Relaxed point defects in InBiSe3 (Cmc21)

Each is one defect in a periodic cell, named by the atoms that it adds and removes. Nearby atoms may have rearranged, and its site needn't be the most stable one. Unless it was free, the lattice is the bulk crystal's, which may come from another functional.

One Se vacancy (Bi10In10Se29, charge +2), loosely relaxed in r2SCAN+rVV10:
49
Lattice="7.9457 0 -7.0544 5.9592 10.0015 0 5.9592 -10.0015 7.0544" pbc="T T T"
Se 9.908 4.742 -6.04
Se 9.835 -1.592 -4.674
Se 11.878 8.251 -4.726
Se 11.88 1.449 -4.582
In 11.824 -3.027 -3.55
In 13.918 6.841 -3.632
Bi 5.952 3.181 -3.46
In 9.825 7.156 -3.463
Bi 13.92 2.973 -3.447
Bi 9.963 3.111 -3.401
Se 8.001 5.348 -2.565
Se 9.943 -4.849 -2.52
Se 11.765 4.975 -2.494
Se 7.887 -1.606 -1.356
Se 15.945 -1.527 -1.354
Se 11.902 -1.475 -1.303
Se 3.969 -1.415 -1.191
Se 5.97 1.731 -1.075
Se 13.98 1.624 -1.004
Se 17.991 1.641 -1.03
Se 9.966 1.66 -1.038
In 13.948 -6.623 -0.372
Bi 5.915 -3.094 -0.085
Bi 9.931 -3.064 -0.104
Bi 13.915 -2.951 -0.105
Bi 7.929 6.989 -0.047
In 10.018 -7.004 0.146
In 3.937 2.942 0.228
In 7.962 2.994 0.208
In 11.96 3.004 0.164
Se 11.95 -5.174 0.984
Se 7.952 -5.175 1.076
Se 5.939 4.826 1.137
Se 9.892 4.794 1.095
Se 5.858 -1.665 2.289
Se 9.878 -1.631 2.33
Se 13.859 -1.502 2.28
Se 10.069 -8.51 2.42
Se 7.941 1.392 2.386
Se 11.951 1.434 2.375
In 7.892 -3.014 3.403
Bi 7.972 -7.014 3.521
In 11.94 -2.89 3.537
Bi 9.913 2.98 3.526
Se 10.133 -4.904 4.42
Se 6.011 -4.843 4.497
Se 11.883 -1.472 5.847
Se 7.943 -8.376 5.984
Bi 9.929 -3.128 6.964

One Se vacancy (Bi10In10Se29, charge -2), loosely relaxed in r2SCAN+rVV10:
49
Lattice="7.9457 0 -7.0544 5.9592 10.0015 0 5.9592 -10.0015 7.0544" pbc="T T T"
Se 9.957 4.762 -6.111
Se 8.018 1.531 -4.752
Se 11.984 1.487 -4.769
Se 12.148 8.455 -4.794
Se 9.977 -1.712 -4.664
In 9.86 7.458 -3.81
Bi 5.98 3.084 -3.567
Bi 13.926 3.062 -3.597
Bi 9.969 3.166 -3.575
In 13.936 6.909 -3.525
In 11.919 -3.016 -3.234
Se 9.997 -4.824 -2.458
Se 11.982 5.226 -2.528
Se 7.963 4.987 -2.403
Se 4.006 -1.47 -1.283
Se 7.965 -1.536 -1.252
Se 17.949 1.497 -1.226
Se 10.002 1.636 -1.169
Se 13.946 1.554 -1.212
Se 6.038 1.641 -1.119
Se 11.948 -1.57 -0.926
Se 15.754 -1.515 -0.889
Bi 5.941 -3.116 -0.055
In 8.027 3.17 -0.139
Bi 7.969 6.974 -0.117
In 9.98 -7.2 0.026
In 13.939 -7.034 -0.021
In 4.055 2.982 0.047
In 11.969 2.957 0.012
Bi 9.853 -3.047 0.068
Se 11.877 -5.4 0.89
Se 7.893 -5.308 0.945
Bi 13.81 -3.007 0.914
Se 9.958 4.829 1.013
Se 5.965 4.851 1.036
Se 7.971 1.58 2.185
Se 9.893 -8.589 2.336
Se 11.955 1.451 2.295
Se 9.545 -1.558 2.45
Se 5.837 -1.7 2.468
In 11.773 -2.815 3.297
Bi 7.951 -6.895 3.478
Bi 9.947 3.028 3.461
In 7.736 -2.961 3.888
Se 9.96 -4.769 4.442
Se 5.976 -4.849 4.709
Se 11.941 -1.475 5.698
Se 8.025 -8.375 5.888
Bi 9.955 -3.04 6.955

One Se vacancy (Bi10In10Se29, charge +1, atomic moments summing to 0.6 μB), loosely relaxed in r2SCAN+rVV10:
49
Lattice="7.9457 0 -7.0544 5.9592 10.0015 0 5.9592 -10.0015 7.0544" pbc="T T T"
Se 9.912 4.751 -6.051
Se 11.898 8.284 -4.714
Se 9.83 -1.644 -4.638
Se 11.816 1.446 -4.611
In 13.87 6.829 -3.557
In 11.845 -3.06 -3.536
Bi 13.849 2.985 -3.46
Bi 6.116 3.107 -3.506
Bi 9.789 3.063 -3.459
In 9.865 7.145 -3.456
Se 8 5.342 -2.551
Se 9.943 -4.875 -2.503
Se 11.797 5.061 -2.53
Se 7.908 -1.563 -1.309
Se 11.9 -1.483 -1.299
Se 15.929 -1.486 -1.31
Se 3.97 -1.424 -1.173
Se 5.979 1.718 -1.086
Se 9.939 1.68 -1.053
Se 13.96 1.624 -1.023
Se 17.984 1.645 -1.048
In 13.945 -6.636 -0.358
Bi 5.939 -3.086 -0.077
Bi 9.93 -3.056 -0.086
Bi 13.915 -2.957 -0.098
Bi 7.924 6.981 -0.029
In 10.005 -6.998 0.128
In 11.946 3.022 0.127
In 3.941 2.936 0.203
In 7.944 2.991 0.217
Se 11.959 -5.182 0.992
Se 7.955 -5.19 1.052
Se 5.934 4.814 1.109
Se 9.892 4.804 1.09
Se 5.903 -1.707 2.347
Se 9.887 -1.593 2.315
Se 13.87 -1.525 2.298
Se 10.109 -8.507 2.39
Se 7.916 1.408 2.395
Se 11.968 1.462 2.353
Bi 8.021 -7.005 3.508
In 7.973 -3.043 3.481
In 11.923 -2.901 3.526
Bi 9.913 2.987 3.519
Se 10.079 -4.824 4.399
Se 6.002 -4.862 4.511
Se 11.888 -1.475 5.842
Se 7.942 -8.378 5.969
Bi 9.921 -3.116 6.949

One Se vacancy (Bi10In10Se29, charge -1, atomic moments summing to 0.7 μB), loosely relaxed in r2SCAN+rVV10:
49
Lattice="7.9457 0 -7.0544 5.9592 10.0015 0 5.9592 -10.0015 7.0544" pbc="T T T"
Se 9.912 4.732 -6.055
Se 9.849 -1.662 -4.662
Se 11.973 1.424 -4.676
Se 11.82 8.284 -4.664
Se 7.957 1.424 -4.638
In 9.28 7.353 -3.849
In 11.893 -3.04 -3.553
Bi 13.93 3.036 -3.517
Bi 5.984 3.072 -3.467
Bi 9.956 3.061 -3.471
In 13.821 6.875 -3.528
Se 9.99 -4.852 -2.493
Se 12.015 5.009 -2.371
Se 8.018 4.977 -2.323
Se 3.902 -1.487 -1.314
Se 7.949 -1.509 -1.305
Se 11.947 -1.509 -1.267
Se 15.882 -1.529 -1.26
Se 17.96 1.558 -1.111
Se 13.989 1.67 -1.054
Se 6.001 1.661 -1.043
Se 10.01 1.671 -1.043
Bi 13.921 -3.1 -0.085
Bi 5.924 -3.03 -0.133
Bi 9.931 -3.041 -0.066
Bi 7.938 6.981 -0.055
Bi 17.881 -3.063 -0.044
In 7.998 3.124 0.034
In 11.994 3.147 0.025
In 10.034 -7.019 0.081
In 13.956 -7.126 0.163
In 3.978 2.96 0.163
Se 11.921 -5.256 0.987
Se 7.941 -5.084 1.112
Se 5.918 4.838 1.11
Se 9.951 4.901 1.15
Se 5.93 -1.644 2.341
Se 9.896 -1.552 2.306
Se 8.029 1.514 2.277
Se 12.003 1.52 2.26
Se 9.913 -8.524 2.372
Bi 7.987 -6.918 3.53
In 7.98 -3.02 3.464
In 11.973 -2.988 3.476
Bi 9.968 3.012 3.517
Se 9.973 -4.775 4.499
Se 5.991 -4.713 4.661
Se 11.897 -1.464 5.848
Se 8.011 -8.406 5.923

One Se vacancy (Bi10In10Se29, charge -3, atomic moments summing to 0.7 μB), loosely relaxed in r2SCAN+rVV10:
49
Lattice="7.9457 0 -7.0544 5.9592 10.0015 0 5.9592 -10.0015 7.0544" pbc="T T T"
Se 9.988 4.74 -6.142
Se 11.956 1.431 -4.77
Se 7.991 1.541 -4.84
Se 12.091 8.363 -4.699
Se 9.961 -1.724 -4.618
Bi 13.921 3.015 -3.624
Bi 5.961 3.075 -3.63
Bi 9.943 3.132 -3.607
In 9.806 7.373 -3.608
In 13.933 6.831 -3.513
In 11.93 -3.064 -3.276
Se 9.984 -4.887 -2.482
Se 11.973 5.113 -2.448
Se 7.965 4.931 -2.323
Se 7.953 -1.557 -1.273
Se 17.987 1.502 -1.261
Se 3.997 -1.458 -1.162
Se 9.987 1.649 -1.168
Se 13.98 1.567 -1.196
Se 11.94 -1.559 -1.086
Se 15.845 -1.491 -1.065
Se 5.968 1.676 -1.141
In 13.927 -6.931 -0.09
Bi 17.831 -3.028 -0.068
In 11.98 3.053 -0.094
In 7.991 3.164 -0.131
In 10.042 -7.193 0.007
Bi 5.976 -3.104 -0.017
Bi 9.934 -3.035 0.016
Bi 7.953 6.947 -0.031
In 3.968 2.974 0.066
Se 11.849 -5.362 0.861
Se 7.919 -5.267 0.942
Se 9.962 4.839 1.042
Se 5.973 4.859 1.083
Bi 13.761 -2.587 1.265
Se 7.969 1.551 2.148
Se 11.968 1.48 2.206
Se 9.915 -8.628 2.296
Se 9.622 -1.558 2.379
Se 5.867 -1.713 2.458
Bi 7.945 -6.913 3.415
Bi 9.968 3.023 3.425
In 11.784 -2.807 3.464
In 7.823 -2.964 3.809
Se 9.967 -4.759 4.443
Se 6.001 -4.906 4.63
Se 7.972 -8.374 5.839
Se 11.948 -1.47 5.82

One Bi vacancy (Bi9In10Se30, charge -3), loosely relaxed in r2SCAN+rVV10:
49
Lattice="7.9457 0 -7.0544 5.9592 10.0015 0 5.9592 -10.0015 7.0544" pbc="T T T"
Se 9.911 4.76 -6.124
Se 9.862 -2.113 -4.883
Se 11.9 1.434 -4.735
Se 7.986 1.478 -4.746
Se 11.838 8.401 -4.663
Bi 5.995 3.101 -3.578
Bi 9.905 3.13 -3.599
Bi 13.875 3.07 -3.618
In 11.813 -3.04 -3.451
In 7.917 -2.863 -3.403
In 9.895 7.103 -3.285
Se 11.983 5.272 -2.546
Se 7.992 5.157 -2.441
Se 9.958 -4.978 -2.347
Se 15.892 -1.523 -1.254
Se 11.908 -1.51 -1.197
Se 6.052 1.639 -1.189
Se 9.923 1.7 -1.168
Se 3.904 -1.459 -1.133
Se 7.956 -1.46 -1.123
Se 17.894 1.622 -1.103
Se 13.883 1.698 -1.093
In 7.95 3.238 -0.068
In 13.94 -7.005 0.029
In 9.949 -6.899 -0.017
Bi 9.928 -3.069 0.01
Bi 13.947 -3.084 -0.033
Bi 5.793 -2.97 -0.027
In 4.043 2.958 0.067
In 11.878 3.039 0.114
Se 11.943 -5.189 1.008
Se 5.9 4.74 0.964
Se 9.974 4.781 1.033
Se 7.935 -5.151 1.082
Se 7.94 1.531 2.212
Se 9.953 -8.474 2.259
Se 11.944 1.434 2.328
Se 5.892 -1.665 2.447
Se 9.92 -1.661 2.414
Se 13.871 -1.668 2.389
Bi 7.957 -6.966 3.479
In 7.931 -3.078 3.541
Bi 9.902 3.028 3.473
In 11.951 -2.949 3.759
Se 5.949 -4.834 4.547
Se 9.967 -4.82 4.534
Se 8.013 -8.396 5.909
Se 12.001 -1.505 5.909
Bi 10.086 -2.987 7.01

One Bi vacancy (Bi9In10Se30, charge -2, atomic moments summing to 0.6 μB), relaxed in r2SCAN+rVV10:
49
Lattice="7.9457 0 -7.0544 5.9592 10.0015 0 5.9592 -10.0015 7.0544" pbc="T T T"
Se 9.915 4.778 -6.118
Se 9.842 -2.148 -4.888
Se 7.995 1.474 -4.741
Se 11.904 1.451 -4.726
Se 11.831 8.41 -4.662
Bi 5.998 3.095 -3.575
Bi 9.904 3.135 -3.597
Bi 13.886 3.078 -3.612
In 11.834 -3.065 -3.439
In 7.88 -2.856 -3.374
In 9.887 7.094 -3.311
Se 11.971 5.275 -2.543
Se 9.964 -4.961 -2.351
Se 7.986 5.168 -2.438
Se 11.903 -1.508 -1.211
Se 15.915 -1.528 -1.25
Se 6.016 1.636 -1.174
Se 9.938 1.698 -1.174
Se 3.892 -1.45 -1.148
Se 7.93 -1.44 -1.108
Se 17.91 1.616 -1.111
Se 13.893 1.703 -1.104
In 7.964 3.202 -0.061
In 13.951 -7.008 0.028
In 9.955 -6.907 -0.013
Bi 9.921 -3.061 0.014
Bi 13.945 -3.084 -0.035
Bi 5.791 -2.984 -0.015
In 4.02 2.97 0.072
In 11.889 3.038 0.117
Se 5.931 4.735 0.938
Se 11.944 -5.198 1.003
Se 9.964 4.784 1.03
Se 7.933 -5.144 1.08
Se 7.936 1.522 2.226
Se 9.96 -8.471 2.265
Se 11.945 1.437 2.326
Se 5.874 -1.659 2.447
Se 9.908 -1.652 2.418
Se 13.867 -1.659 2.382
Bi 7.958 -6.965 3.477
In 7.921 -3.077 3.539
Bi 9.908 3.025 3.469
In 11.948 -2.95 3.732
Se 9.978 -4.811 4.531
Se 5.961 -4.842 4.552
Se 8.013 -8.402 5.905
Se 12.035 -1.498 5.908
Bi 10.083 -2.996 7.016

One In vacancy (Bi10In9Se30, charge -3), loosely relaxed in r2SCAN+rVV10:
49
Lattice="7.9457 0 -7.0544 5.9592 10.0015 0 5.9592 -10.0015 7.0544" pbc="T T T"
Se 10.03 4.983 -5.88
Se 11.923 1.505 -4.768
Se 9.918 -1.645 -4.715
Se 11.904 8.409 -4.671
Se 7.972 1.343 -4.577
Bi 6.021 2.943 -3.595
Bi 9.846 2.984 -3.597
Bi 13.877 3.069 -3.551
In 9.96 6.863 -3.615
In 11.936 -3.039 -3.539
In 13.9 7.019 -3.487
Se 9.961 -4.806 -2.516
Se 7.965 5.121 -2.477
Se 11.991 5.218 -2.5
Se 3.983 -1.534 -1.344
Se 11.949 -1.539 -1.259
Se 7.942 -1.434 -1.252
Se 15.834 -1.522 -1.217
Se 5.973 1.707 -1.057
Se 9.994 1.698 -1.056
Se 13.906 1.699 -1.09
Se 17.907 1.698 -1.062
Bi 13.896 -3.284 -0.062
Bi 9.947 -3.067 -0.055
Bi 5.984 -3.032 -0.082
Bi 17.871 -3.023 -0.053
Bi 7.943 6.965 -0.126
In 3.916 3.086 0.031
In 10.004 -6.984 0.089
In 7.975 3.078 0.082
In 11.941 3.058 0.173
Se 7.947 -5.164 1.027
Se 5.966 4.863 1.045
Se 9.926 4.875 1.035
Se 11.8 -5.038 1.183
Se 9.946 -8.563 2.293
Se 13.86 -1.759 2.322
Se 5.919 -1.585 2.338
Se 7.937 1.509 2.303
Se 9.875 -1.648 2.383
Se 11.935 1.461 2.384
In 11.869 -3.15 3.479
Bi 7.967 -7.028 3.647
In 7.909 -3.013 3.566
Bi 9.923 2.969 3.663
Se 5.983 -4.775 4.404
Se 9.922 -4.834 4.622
Se 11.936 -1.497 5.691
Se 7.964 -8.308 5.984

One In vacancy (Bi10In9Se30, charge -2, atomic moments summing to 0.6 μB), loosely relaxed in r2SCAN+rVV10:
49
Lattice="7.9457 0 -7.0544 5.9592 10.0015 0 5.9592 -10.0015 7.0544" pbc="T T T"
Se 10.01 4.967 -5.882
Se 11.925 1.499 -4.758
Se 9.902 -1.632 -4.725
Se 11.902 8.393 -4.694
Se 7.97 1.289 -4.516
Bi 6.028 2.949 -3.593
Bi 9.851 2.98 -3.596
Bi 13.883 3.071 -3.555
In 9.957 6.869 -3.609
In 11.928 -3.023 -3.535
In 13.901 7.017 -3.486
Se 9.97 -4.799 -2.52
Se 7.959 5.115 -2.467
Se 11.986 5.22 -2.502
Se 3.974 -1.519 -1.331
Se 11.942 -1.535 -1.24
Se 15.835 -1.513 -1.199
Se 7.945 -1.437 -1.244
Se 5.966 1.722 -1.078
Se 10.003 1.704 -1.064
Se 13.921 1.703 -1.092
Se 17.914 1.657 -1.085
Bi 13.892 -3.275 -0.065
Bi 9.944 -3.074 -0.053
Bi 5.976 -3.027 -0.08
Bi 17.868 -3.043 -0.059
Bi 7.939 6.965 -0.123
In 3.915 3.094 0.044
In 10.023 -6.988 0.085
In 7.979 3.085 0.073
In 11.948 3.064 0.161
Se 7.954 -5.161 1.034
Se 5.965 4.862 1.048
Se 9.931 4.879 1.041
Se 11.811 -5.049 1.18
Se 9.946 -8.549 2.317
Se 13.86 -1.767 2.32
Se 5.912 -1.577 2.332
Se 7.94 1.505 2.293
Se 9.878 -1.66 2.38
Se 11.944 1.467 2.37
In 11.87 -3.148 3.489
Bi 7.963 -6.997 3.622
In 7.898 -2.994 3.566
Bi 9.923 2.971 3.632
Se 5.984 -4.764 4.411
Se 9.924 -4.851 4.623
Se 11.925 -1.505 5.706
Se 7.966 -8.308 5.963

One interstitial Se atom (Bi10In10Se31, charge -2), loosely relaxed in r2SCAN+rVV10:
51
Lattice="7.9457 0 -7.0544 5.9592 10.0015 0 5.9592 -10.0015 7.0544" pbc="T T T"
Se 9.923 4.969 -5.948
Se 9.726 -0.848 -5.126
Se 7.965 1.74 -4.752
Se 11.819 8.503 -4.838
Se 12.012 1.556 -4.603
Se 15.979 5.86 -4.185
In 7.994 -2.493 -3.668
In 11.587 -2.099 -3.706
In 9.91 6.991 -3.635
Bi 5.995 3.188 -3.461
Bi 9.985 3.175 -3.509
Bi 14.008 3.221 -3.484
Se 12.057 5.385 -2.741
Se 8.019 5.235 -2.442
Se 9.979 -5.607 -1.551
Se 15.894 -1.557 -1.363
Se 3.978 -1.495 -1.366
Se 9.855 1.393 -1.327
Se 7.944 -1.567 -1.192
Se 11.792 -1.495 -1.171
Se 6.061 1.421 -1.247
Se 13.758 1.457 -1.191
Se 18.153 1.476 -1.107
Bi 5.92 -3.237 -0.174
Bi 13.893 -3.038 -0.056
In 13.947 -6.778 0.014
In 15.929 2.423 0.039
In 7.97 2.819 0.036
Bi 7.965 7.095 -0.022
Bi 9.88 -3.23 0.082
In 11.773 2.528 0.132
In 4.135 2.742 0.063
Se 10.079 4.458 0.748
Se 5.876 4.601 0.728
Se 7.81 -5.015 1.289
Se 12.005 -4.977 1.267
Se 5.924 -1.624 2.258
Se 13.881 -1.545 2.313
Se 10.015 -8.521 2.444
Se 9.856 -1.626 2.386
Se 7.95 1.474 2.378
Se 11.925 1.374 2.499
In 7.864 -3.135 3.433
In 11.933 -3.047 3.418
Bi 7.905 -6.905 3.556
Bi 9.881 3.116 3.638
Se 9.902 -4.807 4.522
Se 5.997 -4.98 4.756
Se 11.938 -1.561 5.684
Se 7.99 -8.323 6.01
Bi 9.93 -3.115 6.911

One interstitial Se atom (Bi10In10Se31, charge -1, atomic moments summing to 0.7 μB), loosely relaxed in r2SCAN+rVV10:
51
Lattice="7.9457 0 -7.0544 5.9592 10.0015 0 5.9592 -10.0015 7.0544" pbc="T T T"
Se 9.927 4.943 -5.974
Se 9.673 -0.897 -5.159
Se 11.761 8.522 -4.852
Se 11.997 1.526 -4.651
Se 7.99 1.703 -4.744
Se 10.009 -3.96 -3.915
In 11.609 -1.873 -3.665
In 7.886 -2.409 -3.594
In 9.905 6.956 -3.627
Bi 5.98 3.116 -3.468
Bi 13.989 3.124 -3.515
Bi 9.985 3.15 -3.512
Se 12.065 5.386 -2.732
Se 8.003 5.184 -2.452
Se 10.097 -5.492 -1.819
Se 15.883 -1.583 -1.361
Se 3.963 -1.532 -1.343
Se 9.919 1.474 -1.279
Se 6.05 1.46 -1.204
Se 7.902 -1.49 -1.121
Se 11.818 -1.398 -1.096
Se 13.852 1.556 -1.141
Se 18.076 1.529 -1.048
Bi 5.903 -3.237 -0.161
Bi 13.888 -3.07 -0.096
Bi 7.942 7.035 -0.078
In 13.971 -6.808 0.003
Bi 9.882 -3.183 0.007
In 4.108 2.843 0.033
In 7.986 2.853 0.042
In 11.854 2.717 0.136
In 15.932 2.713 0.123
Se 10.028 4.54 0.85
Se 5.909 4.632 0.803
Se 7.853 -5.152 1.181
Se 11.946 -5.051 1.214
Se 5.964 -1.656 2.276
Se 13.863 -1.63 2.306
Se 7.937 1.408 2.338
Se 10.017 -8.562 2.415
Se 9.816 -1.731 2.378
Se 11.975 1.3 2.395
In 11.913 -3.131 3.404
In 7.833 -3.238 3.476
Bi 7.922 -6.996 3.557
Bi 9.958 2.941 3.568
Se 9.905 -4.879 4.558
Se 6.001 -5.018 4.695
Se 11.94 -1.583 5.656
Se 8 -8.367 6.016
Bi 9.926 -3.11 6.916

One interstitial Bi atom (Bi11In10Se30, charge +3), loosely relaxed in r2SCAN+rVV10:
51
Lattice="7.9457 0 -7.0544 5.9592 10.0015 0 5.9592 -10.0015 7.0544" pbc="T T T"
Se 9.938 4.948 -5.959
Se 7.947 1.523 -4.903
Se 11.93 1.454 -4.873
Se 9.857 -2.13 -4.566
Se 11.865 8.377 -4.555
Bi 9.924 3 -3.599
In 9.872 6.863 -3.635
Bi 13.986 3.026 -3.503
In 12.014 -3.105 -3.291
In 13.717 6.886 -3.271
Se 7.989 5.139 -2.625
Se 9.941 -4.979 -2.417
Se 11.863 5.134 -2.43
Se 9.971 1.477 -1.254
Se 11.86 -1.447 -1.181
Se 5.943 1.625 -1.17
Se 13.976 1.553 -1.17
Se 3.873 -1.531 -1.138
Se 7.85 -1.483 -1.134
Se 15.946 -1.367 -1.112
Se 18.028 1.681 -1.113
Bi 7.942 6.52 -0.15
In 9.987 -6.97 -0.086
In 11.904 2.913 -0.088
In 13.864 -6.689 0.022
Bi 9.889 -3.021 0
Bi 13.913 -2.914 0.019
In 4.097 3.174 0.043
Bi 5.899 -3.048 0.09
Bi 17.904 -2.99 0.077
In 8.019 2.732 0.08
Bi 1.964 -0.022 0.578
Se 7.884 -5.233 0.799
Se 9.901 4.63 0.935
Se 11.89 -5.085 1.057
Se 5.952 4.782 1.071
Se 9.933 -8.47 2.215
Se 11.976 1.465 2.231
Se 9.892 -1.595 2.4
Se 7.984 1.382 2.4
Se 5.856 -1.599 2.464
Se 13.852 -1.577 2.456
Bi 7.928 -6.777 3.16
In 11.896 -3.098 3.429
Bi 11.796 -6.908 3.504
Bi 9.985 2.986 3.478
In 7.919 -2.823 3.699
Se 6.045 -4.78 4.581
Se 10.017 -4.776 4.558
Se 7.996 -7.919 5.786
Se 12.011 -1.512 5.913

One interstitial Bi atom (Bi11In10Se30, charge +2, atomic moments summing to 0.7 μB), loosely relaxed in r2SCAN+rVV10:
51
Lattice="7.9457 0 -7.0544 5.9592 10.0015 0 5.9592 -10.0015 7.0544" pbc="T T T"
Se 9.93 4.957 -5.934
Se 11.903 1.489 -4.871
Se 7.954 1.561 -4.868
Se 9.867 -2.128 -4.56
Se 11.901 8.392 -4.611
Bi 9.928 3.049 -3.567
In 9.886 6.92 -3.608
Bi 13.975 3.03 -3.512
Bi 5.887 3.101 -3.545
In 12.009 -3.102 -3.271
In 13.715 6.906 -3.284
Se 7.927 5.139 -2.615
Se 9.943 -4.973 -2.407
Se 11.872 5.136 -2.435
Se 9.967 1.471 -1.25
Se 3.894 -1.61 -1.237
Se 11.866 -1.444 -1.164
Se 5.934 1.62 -1.162
Se 13.979 1.558 -1.172
Se 7.852 -1.491 -1.123
Se 15.94 -1.371 -1.127
Se 18.025 1.675 -1.118
Bi 7.951 6.524 -0.163
In 9.993 -6.963 -0.084
In 11.91 2.893 -0.076
In 13.867 -6.699 0.026
Bi 9.898 -3.03 0.009
Bi 17.903 -2.997 0.049
Bi 13.92 -2.927 0.027
In 4.081 3.182 0.02
Bi 5.901 -3.073 0.068
In 8.009 2.722 0.074
Bi 1.978 -0.026 0.612
Se 7.888 -5.231 0.816
Se 9.895 4.613 0.917
Se 11.89 -5.094 1.059
Se 5.942 4.782 1.06
Se 9.94 -8.453 2.21
Se 11.968 1.459 2.238
Se 9.894 -1.594 2.397
Se 13.863 -1.552 2.41
Se 7.971 1.375 2.39
Se 5.867 -1.633 2.466
Bi 7.944 -6.779 3.184
In 11.91 -3.039 3.497
Bi 9.974 2.983 3.475
In 7.94 -2.86 3.7
Se 6.019 -4.804 4.588
Se 9.939 -4.783 4.553
Se 7.989 -7.936 5.794
Se 12.024 -1.519 5.895

One interstitial In atom (Bi10In11Se30, charge +3), loosely relaxed in r2SCAN+rVV10:
51
Lattice="7.9457 0 -7.0544 5.9592 10.0015 0 5.9592 -10.0015 7.0544" pbc="T T T"
Se 9.927 4.853 -6.029
Se 7.952 1.519 -4.829
Se 11.947 1.542 -4.797
Se 9.899 -1.495 -4.643
Se 11.895 8.438 -4.617
Bi 9.905 3.141 -3.788
Bi 5.978 3.018 -3.551
In 7.962 -2.911 -3.466
In 11.871 -2.924 -3.485
Bi 13.809 3.125 -3.544
In 9.943 7.072 -3.408
Se 9.978 -4.73 -2.634
Se 12.029 5.217 -2.482
Se 8.036 5.183 -2.437
Se 4.033 -1.407 -1.163
Se 13.853 1.633 -1.187
Se 17.887 1.666 -1.176
Se 9.938 1.82 -1.177
Se 8.021 -1.443 -1.098
Se 15.848 -1.361 -1.087
Se 6.053 1.681 -1.115
Se 11.842 -1.446 -1.048
Bi 9.935 -3.351 -0.128
In 13.876 -6.91 -0.027
Bi 17.895 -2.945 0.02
In 4.038 3.082 -0.007
In 11.973 3.204 -0.032
In 7.908 3.265 -0.003
Bi 7.962 7.08 0.011
In 9.9 -7.154 0.107
Bi 5.984 -2.97 0.058
Bi 13.875 -2.972 0.101
In 9.967 0.101 0.82
Se 7.99 -5.245 1.005
Se 5.927 4.905 1.02
Se 9.947 4.906 1.019
Se 11.922 -5.182 1.068
Se 7.998 1.549 2.173
Se 11.886 1.535 2.182
Se 9.922 -8.548 2.41
Se 9.887 -1.946 2.439
Se 13.846 -1.593 2.503
Se 5.922 -1.549 2.461
Bi 9.922 3.123 3.461
Bi 8.004 -6.875 3.562
In 12.037 -3.16 3.676
In 7.774 -2.933 3.828
Se 5.925 -4.756 4.628
Se 9.882 -4.831 4.593
Se 11.901 -1.446 5.804
Se 7.977 -8.303 5.936

One interstitial In atom (Bi10In11Se30, charge +1), relaxed in r2SCAN+rVV10:
51
Lattice="7.9457 0 -7.0544 5.9592 10.0015 0 5.9592 -10.0015 7.0544" pbc="T T T"
Se 9.883 4.901 -6.159
Se 8.004 1.488 -4.798
Se 11.949 1.582 -4.836
Se 11.883 8.446 -4.655
Se 9.894 -1.54 -4.634
Bi 9.941 3.223 -3.798
In 11.866 -2.996 -3.5
Bi 6.001 2.983 -3.542
Bi 13.852 3.11 -3.545
In 13.881 7.005 -3.527
In 9.933 7.107 -3.409
Se 9.974 -4.798 -2.609
Se 11.932 5.229 -2.5
Se 8.009 5.201 -2.45
Se 9.96 1.966 -1.294
Se 8.028 -1.533 -1.171
Se 11.822 -1.517 -1.152
Se 4.015 -1.378 -1.159
Se 13.887 1.637 -1.151
Se 17.904 1.555 -1.181
Se 15.82 -1.473 -1.15
Se 6.08 1.669 -1.083
Bi 9.922 -3.378 -0.105
In 4.031 3.11 -0.073
In 13.894 -7.005 -0.018
Bi 5.969 -2.996 0.015
Bi 17.863 -3.004 0.004
In 11.976 3.154 0.021
In 7.94 3.253 0.024
Bi 7.964 7.077 0.021
In 9.958 -7.203 0.127
Bi 13.853 -3.035 0.058
In 9.939 0.054 0.719
Se 11.894 -5.316 0.993
Se 7.935 -5.235 1.049
Se 5.963 4.924 1.077
Se 9.939 4.91 1.086
Se 7.94 1.548 2.215
Se 11.955 1.519 2.255
Se 9.953 -8.612 2.411
Se 9.872 -2.077 2.517
Se 5.94 -1.645 2.47
Se 13.813 -1.623 2.463
Bi 9.92 3.036 3.489
Bi 7.994 -6.958 3.578
In 7.797 -3.127 3.77
In 12.003 -3.105 3.78
Se 5.925 -4.873 4.635
Se 9.989 -4.961 4.704
Se 11.901 -1.415 5.884
Se 7.992 -8.383 5.962

One interstitial In atom (Bi10In11Se30, charge +2, atomic moments summing to 0.7 μB), relaxed in r2SCAN+rVV10:
51
Lattice="7.9457 0 -7.0544 5.9592 10.0015 0 5.9592 -10.0015 7.0544" pbc="T T T"
Se 9.9 4.848 -6.121
Se 7.988 1.488 -4.803
Se 11.946 1.552 -4.823
Se 9.895 -1.532 -4.624
Se 11.883 8.426 -4.641
Bi 9.931 3.179 -3.798
Bi 13.837 3.095 -3.551
In 11.863 -2.992 -3.496
Bi 5.992 2.999 -3.549
In 13.896 7.014 -3.517
In 9.933 7.098 -3.392
Se 9.971 -4.787 -2.614
Se 8.018 5.195 -2.451
Se 11.983 5.222 -2.492
Se 4.022 -1.389 -1.152
Se 17.904 1.547 -1.2
Se 13.882 1.642 -1.152
Se 9.96 1.912 -1.232
Se 8.033 -1.502 -1.129
Se 11.826 -1.502 -1.105
Se 15.821 -1.462 -1.141
Se 6.072 1.681 -1.097
Bi 9.926 -3.393 -0.111
In 4.032 3.096 -0.053
In 13.887 -7.016 -0.034
Bi 5.972 -2.992 0.04
Bi 17.867 -2.991 0.009
In 11.986 3.17 0.024
In 7.926 3.261 0.024
Bi 7.968 7.073 0.028
In 9.965 -7.21 0.121
Bi 13.859 -3.035 0.07
In 9.928 0.036 0.709
Se 11.897 -5.315 0.982
Se 7.947 -5.229 1.061
Se 5.948 4.916 1.06
Se 9.939 4.909 1.071
Se 7.966 1.526 2.184
Se 11.911 1.493 2.215
Se 9.948 -8.603 2.416
Se 9.888 -2.013 2.48
Se 5.924 -1.617 2.475
Se 13.83 -1.62 2.47
Bi 9.919 3.044 3.48
Bi 7.989 -6.963 3.564
In 7.79 -3.08 3.76
In 12.018 -3.1 3.765
Se 9.949 -4.922 4.649
Se 5.928 -4.847 4.626
Se 7.999 -8.381 5.946
Se 11.899 -1.426 5.875
